Relaxed structures from a DFT study of the aqueous cleavage of the B-F bond of [B(OH)2F-F]⁻ by acid hydrolysis with H3O⁺; 3 further explicit waters

They can include metastable forms and fragments. Learned potentials proposed many of the starting structures.

The reactants' complex (1 B, 2 F, 11 H and 6 O atoms, singlet), relaxed in B3LYP-D4 in a continuum of water:
20
pbc="F F F"
O 0.503 1.147 0.79
B 1.494 0.013 0.741
O 0.91 -1.095 0.013
F 1.793 -0.328 2.075
F 2.653 0.51 0.11
O -0.167 2.051 -1.51
O -1.623 -1.876 0.81
O -1.696 0.566 1.97
O -0.127 -0.474 -2.473
H 0.254 1.544 -0.125
H 1.506 -1.859 -0.016
H -0.155 1.199 -2.022
H -0.367 0.939 1.298
H 0.522 2.606 -1.908
H -0.72 -1.669 0.469
H -2.182 -1.944 0.021
H -1.809 -0.36 1.626
H -1.602 0.48 2.931
H 0.293 -0.779 -1.633
H 0.521 -0.67 -3.167

The products' complex (1 B, 2 F, 11 H and 6 O atoms, singlet), relaxed in B3LYP-D4 in a continuum of water:
20
pbc="F F F"
O -0.503 -0.204 1.303
B -0.907 0.984 0.557
O -2.216 0.818 0.026
F -0.74 2.11 1.4
F 1.682 -0.236 2.255
O 2.525 1.421 0.263
O -0.856 -2.466 -0.235
O 0.052 -0.78 -2.226
O 0.077 1.247 -0.616
H -0.659 -1.039 0.8
H -2.479 1.56 -0.536
H 2.765 2.305 0.582
H 0.713 -0.231 1.845
H 2.413 0.872 1.071
H -1.764 -2.806 -0.29
H -0.308 -3.237 -0.017
H -0.589 -0.702 -2.95
H -0.31 -1.472 -1.625
H 0.067 0.489 -1.298
H 1.038 1.367 -0.31

An intermediate (1 B, 2 F, 11 H and 6 O atoms, singlet), relaxed in B3LYP-D4 in a continuum of water:
20
pbc="F F F"
O 1.429 -1.772 1.08
B 2.01 -0.555 1.121
O 1.418 0.667 1.097
F 3.368 -0.544 1.188
F -1.314 -1.219 -2.101
O 1.496 1.813 -1.528
O -1.217 -1.936 0.524
O -1.273 0.7 1.127
O -1.12 1.105 -1.577
H 0.449 -1.804 0.933
H 0.425 0.673 1.147
H 1.658 2.769 -1.54
H -0.173 1.4 -1.653
H 1.636 1.542 -0.597
H -1.715 -2.727 0.78
H -1.315 -1.846 -0.451
H -1.468 -0.266 1.096
H -1.783 1.072 1.862
H -1.214 -0.192 -1.904
H -1.298 1.119 -0.605
